Relaxed structures: I4/mmm In(110) on P63/mmc Ru(10-11)

8 cells of In(110) on 7 of Ru(10-11), with [001] along [10-1-2]; the film is strained by +3.1% and +1.0% in the plane and −3.3% along its normal. The learned potential PET-MAD placed the film on the substrate, for up to three pairs of terminations. DFT then relaxed up to 6 Å on each side of the interface, with the rest of the substrate held and the rest of the film rigid, and the same atoms of each slab alone.

The interface (In40Ru84), relaxed in r2SCAN+rVV10:
124
Lattice="0 9.7305 0 -9.4471 -4.8653 0 0 0 34.56" pbc="T T F"
Ru -6.749 -0.173 6.505
Ru -4.05 -0.173 6.505
Ru -1.351 -0.173 6.505
Ru -8.099 4.692 6.505
Ru -5.4 4.692 6.505
Ru -2.7 4.692 6.505
Ru -0.001 4.692 6.505
Ru -8.098 -2.393 6.789
Ru -5.398 -2.393 6.789
Ru -6.748 2.472 6.789
Ru -4.049 2.472 6.789
Ru -1.35 2.472 6.789
Ru -2.699 7.337 6.789
Ru 0 7.337 6.789
Ru -8.1 0.918 8.461
Ru -5.4 0.918 8.461
Ru -2.701 0.918 8.461
Ru -0.002 0.918 8.461
Ru -6.75 5.783 8.461
Ru -4.051 5.783 8.461
Ru -1.352 5.783 8.461
Ru -6.748 -1.321 8.765
Ru -4.049 -1.321 8.765
Ru -8.098 3.544 8.765
Ru -5.399 3.544 8.765
Ru -2.7 3.544 8.765
Ru 0 3.544 8.765
Ru -1.35 8.409 8.765
Ru -8.098 -2.809 10.514
Ru -6.749 2.057 10.514
Ru -4.049 2.057 10.514
Ru -1.35 2.057 10.514
Ru -5.399 6.922 10.514
Ru -2.7 6.922 10.514
Ru -0.001 6.922 10.514
Ru -8.098 -0.189 10.851
Ru -5.399 -0.188 10.851
Ru -2.7 -0.189 10.851
Ru -6.748 4.677 10.851
Ru -4.049 4.677 10.851
Ru -1.35 4.677 10.851
Ru -0.001 9.542 10.851
Ru -9.443 -1.677 12.539
Ru -4.05 -1.678 12.54
Ru -8.093 3.183 12.549
Ru -2.697 3.182 12.543
Ru -1.349 8.048 12.543
Ru -6.746 -1.68 12.551
Ru -5.4 3.182 12.552
Ru -8.103 -3.93 12.882
Ru -6.755 0.937 12.899
Ru -4.055 0.936 12.884
Ru -1.352 0.933 12.887
Ru -5.403 5.801 12.886
Ru -2.707 5.799 12.885
Ru -0.001 5.803 12.886
Ru -8.103 -0.518 14.62
Ru -5.399 -0.519 14.623
Ru -2.707 -0.535 14.607
Ru -9.44 4.339 14.6
Ru -6.755 4.33 14.617
Ru -4.059 4.336 14.598
Ru -1.353 4.33 14.602
Ru -0.003 2.084 14.919
Ru -4.062 6.949 14.92
Ru -6.756 -2.775 14.969
Ru -8.105 2.077 14.973
Ru -5.404 2.08 14.981
Ru -2.724 2.078 14.952
Ru -1.339 6.943 14.951
Ru -4.036 0.548 16.635
Ru -1.35 0.552 16.591
Ru -8.109 5.412 16.611
Ru -5.399 5.412 16.605
Ru -2.709 5.42 16.592
Ru -0.026 5.418 16.628
Ru -6.755 0.529 16.687
Ru -8.11 -1.691 16.909
Ru -5.397 -1.692 16.91
Ru -6.76 3.179 16.946
Ru -4.012 3.221 16.91
Ru -1.374 3.169 16.886
Ru -2.689 8.032 16.898
Ru -0.046 8.086 16.909
In 0.001 1.693 18.832
In -4.064 6.537 18.836
In -8.331 1.704 18.86
In -5.187 1.724 18.859
In -2.556 -0.055 19.03
In -1.497 4.785 19.031
In -6.756 4.912 19.019
In -6.743 -1.071 19.197
In -9.277 4.042 20.872
In -4.182 4.006 20.885
In -8.997 -0.585 21.299
In -4.473 -0.537 21.296
In -1.865 1.895 21.314
In -2.138 6.787 21.275
In -6.742 1.973 21.445
In -6.683 -3.18 21.472
In -9.073 -3.032 23.54
In -6.711 -0.6 23.54
In -1.987 -0.6 23.54
In -9.073 1.833 23.54
In -4.349 1.833 23.54
In -6.711 4.265 23.54
In -1.987 4.265 23.54
In -4.349 6.698 23.54
In -6.711 -3.038 25.798
In -9.072 -0.606 25.798
In -4.349 -0.606 25.798
In -6.711 1.827 25.798
In -1.987 1.827 25.798
In -9.072 4.259 25.798
In -4.349 4.259 25.798
In -1.987 6.692 25.798
In -9.072 -3.033 28.077
In -6.71 -0.601 28.077
In -1.987 -0.601 28.077
In -9.072 1.832 28.077
In -4.349 1.832 28.077
In -6.71 4.265 28.077
In -1.987 4.265 28.077
In -4.349 6.697 28.077

The strained slab of I4/mmm In(110) alone (In40), relaxed in r2SCAN+rVV10:
40
Lattice="0 9.7305 0 -9.4471 -4.8653 0 0 0 22.4" pbc="T T F"
In -9.089 -3.019 6.663
In -6.728 -0.586 6.663
In -2.004 -0.586 6.663
In -9.089 1.847 6.663
In -4.366 1.847 6.663
In -6.728 4.279 6.663
In -2.004 4.279 6.663
In -4.366 6.712 6.663
In -6.727 -3.022 8.943
In -9.089 -0.589 8.943
In -4.366 -0.589 8.943
In -6.727 1.844 8.943
In -2.004 1.844 8.943
In -9.089 4.276 8.943
In -4.366 4.276 8.943
In -2.004 6.709 8.943
In -9.088 -3.02 11.2
In -6.727 -0.588 11.2
In -2.003 -0.588 11.2
In -9.088 1.845 11.2
In -4.365 1.845 11.2
In -6.727 4.277 11.2
In -2.003 4.277 11.2
In -4.365 6.71 11.2
In -6.726 -3.026 13.457
In -9.088 -0.594 13.457
In -4.365 -0.594 13.457
In -6.726 1.839 13.457
In -2.003 1.839 13.457
In -9.088 4.272 13.457
In -4.365 4.272 13.457
In -2.003 6.704 13.457
In -9.088 -3.021 15.737
In -6.726 -0.589 15.737
In -2.003 -0.589 15.737
In -9.088 1.844 15.737
In -4.364 1.844 15.737
In -6.726 4.277 15.737
In -2.003 4.277 15.737
In -4.364 6.709 15.737
